Relaxed surfaces of C (R-3m)

Miller indices refer to the conventional cell with roughly a = 9.2 Å, c = 24.6 Å. A slab's termination, or an adsorbate's site, needn't be the most stable one. Unless it was free, the lattice is the bulk crystal's, which may come from another functional.

A (01-15) slab (C300), relaxed in r2SCAN+rVV10 with the first 120 atoms held:
300
Lattice="9.1191 0 0 4.5596 15.5063 0 0 0 36.3004" pbc="T T F"
C 8.416 11.846 14.283
C 9.823 11.846 14.283
C 6.029 13.482 14.426
C 12.209 13.482 14.426
C 5.346 14.817 14.603
C 12.892 14.817 14.603
C 1.958 2.02 14.705
C 7.161 2.02 14.705
C 3.158 2.865 14.794
C 5.961 2.865 14.794
C 3.836 7.99 14.86
C 5.283 7.99 14.86
C 3.38 9.327 14.968
C 5.739 9.327 14.968
C 4.56 10.2 15.039
C 3.14 6.966 15.497
C 5.98 6.966 15.497
C 6.889 9.603 15.68
C 11.349 9.603 15.68
C 7.877 12.067 15.665
C 10.361 12.067 15.665
C 6.588 12.991 15.74
C 11.65 12.991 15.74
C 4.56 11.321 15.772
C 6.086 15.334 15.801
C 12.153 15.334 15.801
C 1.978 1.13 15.874
C 7.141 1.13 15.874
C 3.863 2.494 15.965
C 5.256 2.494 15.965
C 3.863 5.902 16.16
C 5.256 5.902 16.16
C 7.141 7.266 16.251
C 11.097 7.266 16.251
C 7.593 8.568 16.324
C 10.645 8.568 16.324
C 7.091 10.911 16.385
C 11.148 10.911 16.385
C 9.119 12.581 16.353
C 6.789 14.3 16.445
C 11.449 14.3 16.445
C 5.801 11.835 16.461
C 12.437 11.835 16.461
C 3.14 1.43 16.628
C 5.98 1.43 16.628
C 9.119 13.702 17.087
C 7.939 14.576 17.158
C 10.299 14.576 17.158
C 3.836 0.406 17.265
C 5.283 0.406 17.265
C 3.158 5.531 17.331
C 5.961 5.531 17.331
C 1.958 6.376 17.42
C 7.161 6.376 17.42
C 8.333 9.085 17.522
C 9.906 9.085 17.522
C 7.649 10.42 17.699
C 10.589 10.42 17.699
C 3.856 12.056 17.843
C 5.263 12.056 17.843
C 3.856 5.143 18.457
C 5.263 5.143 18.457
C 7.649 6.779 18.601
C 10.589 6.779 18.601
C 8.333 8.114 18.778
C 9.906 8.114 18.778
C 7.161 10.823 18.88
C 11.078 10.823 18.88
C 0.724 1.286 19.035
C 8.395 1.286 19.035
C 5.961 11.668 18.969
C 12.277 11.668 18.969
C 1.18 2.623 19.143
C 7.939 2.623 19.143
C 9.119 3.496 19.214
C 1.42 0.262 19.672
C 7.699 0.262 19.672
C 3.318 5.364 19.84
C 5.801 5.364 19.84
C 2.33 2.899 19.855
C 6.789 2.899 19.855
C 9.119 4.618 19.947
C 2.028 6.288 19.915
C 7.091 6.288 19.915
C 7.593 8.63 19.976
C 10.645 8.63 19.976
C 7.141 9.933 20.049
C 11.097 9.933 20.049
C 3.863 11.297 20.14
C 5.256 11.297 20.14
C 5.256 14.705 20.335
C 12.982 14.705 20.335
C 2.582 0.562 20.426
C 6.538 0.562 20.426
C 3.033 1.865 20.499
C 6.086 1.865 20.499
C 4.56 5.878 20.528
C 2.531 4.207 20.56
C 6.588 4.207 20.56
C 7.877 5.131 20.636
C 10.361 5.131 20.636
C 6.889 7.596 20.62
C 11.349 7.596 20.62
C 3.14 10.233 20.803
C 5.98 10.233 20.803
C 4.56 6.999 21.262
C 3.38 7.872 21.333
C 5.739 7.872 21.333
C 3.836 9.209 21.44
C 5.283 9.209 21.44
C 5.961 14.334 21.506
C 12.277 14.334 21.506
C 7.161 15.178 21.595
C 11.078 15.178 21.595
C 3.773 2.382 21.697
C 5.346 2.382 21.697
C 3.09 3.716 21.874
C 6.029 3.716 21.874
C 8.416 5.352 22.018
C 9.823 5.352 22.018
C 8.394 5.866 6.431
C 9.844 5.866 6.431
C 7.951 7.222 6.541
C 10.288 7.222 6.541
C 9.119 8.067 6.622
C 7.697 4.868 7.108
C 10.541 4.868 7.108
C 2.301 7.513 7.311
C 6.818 7.513 7.311
C 9.119 9.181 7.455
C 8.419 3.815 7.786
C 9.82 3.815 7.786
C 2.594 5.181 7.874
C 6.525 5.181 7.874
C 3.051 6.48 7.943
C 6.068 6.48 7.943
C 6.821 8.667 8.183
C 11.417 8.667 8.183
C 7.952 9.489 8.248
C 10.287 9.489 8.248
C 1.407 3.452 8.963
C 7.712 3.452 8.963
C 2.602 4.302 9.054
C 6.517 4.302 9.054
C 3.766 7.018 9.16
C 5.353 7.018 9.16
C 3.051 8.343 9.354
C 6.068 8.343 9.354
C 8.397 9.976 9.522
C 9.842 9.976 9.522
C 8.414 3.064 10.092
C 9.824 3.064 10.092
C 3.084 4.71 10.244
C 6.035 4.71 10.244
C 3.765 6.045 10.426
C 5.354 6.045 10.426
C 2.599 8.775 10.581
C 6.52 8.775 10.581
C 7.697 9.604 10.671
C 10.541 9.604 10.671
C 8.395 14.691 10.665
C 9.844 14.691 10.665
C 3.38 0.525 10.773
C 5.739 0.525 10.773
C 4.56 1.399 10.848
C 7.696 13.663 11.306
C 10.542 13.663 11.306
C 2.229 0.802 11.493
C 6.89 0.802 11.493
C 1.239 3.281 11.477
C 7.88 3.281 11.477
C 4.56 2.525 11.588
C 2.529 4.211 11.558
C 6.591 4.211 11.558
C 3.029 6.561 11.633
C 6.09 6.561 11.633
C 2.59 7.872 11.738
C 6.529 7.872 11.738
C 8.424 9.228 11.857
C 9.814 9.228 11.857
C 8.421 12.603 11.975
C 9.817 12.603 11.975
C 6.533 13.963 12.064
C 11.705 13.963 12.064
C 6.086 15.272 12.139
C 12.153 15.272 12.139
C 2.028 2.111 12.201
C 7.091 2.111 12.201
C 9.119 3.791 12.17
C 3.32 3.04 12.28
C 5.799 3.04 12.28
C 2.326 5.515 12.273
C 6.793 5.515 12.273
C 7.696 8.162 12.507
C 10.542 8.162 12.507
C 9.119 4.91 12.919
C 7.94 5.782 12.999
C 10.298 5.782 12.999
C 8.397 7.124 13.125
C 9.842 7.124 13.125
C 7.715 12.233 13.15
C 10.523 12.233 13.15
C 6.518 13.078 13.237
C 11.721 13.078 13.237
C 0.791 0.283 13.339
C 8.328 0.283 13.339
C 1.469 1.619 13.516
C 7.65 1.619 13.516
C 3.856 3.258 13.664
C 5.264 3.258 13.664
C 5.264 13.94 22.636
C 12.975 13.94 22.636
C 3.09 0.073 22.784
C 6.029 0.073 22.784
C 3.768 1.409 22.961
C 5.351 1.409 22.961
C 2.602 4.121 23.063
C 6.518 4.121 23.063
C 7.715 4.966 23.151
C 10.523 4.966 23.151
C 8.397 10.075 23.176
C 9.842 10.075 23.176
C 7.94 11.417 23.302
C 10.298 11.417 23.302
C 9.119 12.289 23.382
C 7.696 9.037 23.793
C 10.542 9.037 23.793
C 6.793 11.684 24.027
C 11.445 11.684 24.027
C 5.799 14.159 24.021
C 12.439 14.159 24.021
C 9.119 13.407 24.13
C 7.091 15.088 24.099
C 11.147 15.088 24.099
C 3.034 1.927 24.161
C 6.086 1.927 24.161
C 2.586 3.236 24.236
C 6.533 3.236 24.236
C 8.421 4.596 24.326
C 9.817 4.596 24.326
C 8.424 7.971 24.443
C 9.814 7.971 24.443
C 6.529 9.327 24.562
C 11.709 9.327 24.562
C 6.09 10.638 24.667
C 12.148 10.638 24.667
C 6.591 12.988 24.743
C 11.648 12.988 24.743
C 4.56 14.673 24.712
C 2.331 0.89 24.807
C 6.788 0.89 24.807
C 7.88 13.917 24.823
C 10.359 13.917 24.823
C 1.423 3.536 24.994
C 7.696 3.536 24.994
C 9.119 0.294 25.452
C 1.18 1.167 25.527
C 7.94 1.167 25.527
C 8.395 2.508 25.636
C 9.844 2.508 25.636
C 7.697 7.595 25.63
C 10.541 7.595 25.63
C 2.599 8.424 25.719
C 6.52 8.424 25.719
C 3.765 11.154 25.874
C 5.354 11.154 25.874
C 6.035 12.489 26.056
C 12.204 12.489 26.056
C 8.414 14.135 26.209
C 9.824 14.135 26.209
C 8.397 7.223 26.778
C 9.842 7.223 26.778
C 3.051 8.856 26.947
C 6.068 8.856 26.947
C 3.766 10.181 27.14
C 5.353 10.181 27.14
C 6.517 12.897 27.246
C 11.721 12.897 27.246
C 7.712 13.747 27.338
C 10.526 13.747 27.338
C 7.952 7.71 28.053
C 10.287 7.71 28.053
C 6.821 8.532 28.117
C 11.417 8.532 28.117
C 6.068 10.719 28.357
C 12.17 10.719 28.357
C 6.525 12.018 28.427
C 11.714 12.018 28.427
C 8.419 13.384 28.515
C 9.82 13.384 28.515
C 9.119 8.018 28.845
C 6.818 9.686 28.989
C 11.42 9.686 28.989
C 7.697 12.331 29.193
C 10.541 12.331 29.193
C 9.119 9.131 29.678
C 7.951 9.977 29.759
C 10.288 9.977 29.759
C 8.394 11.333 29.87
C 9.844 11.333 29.87
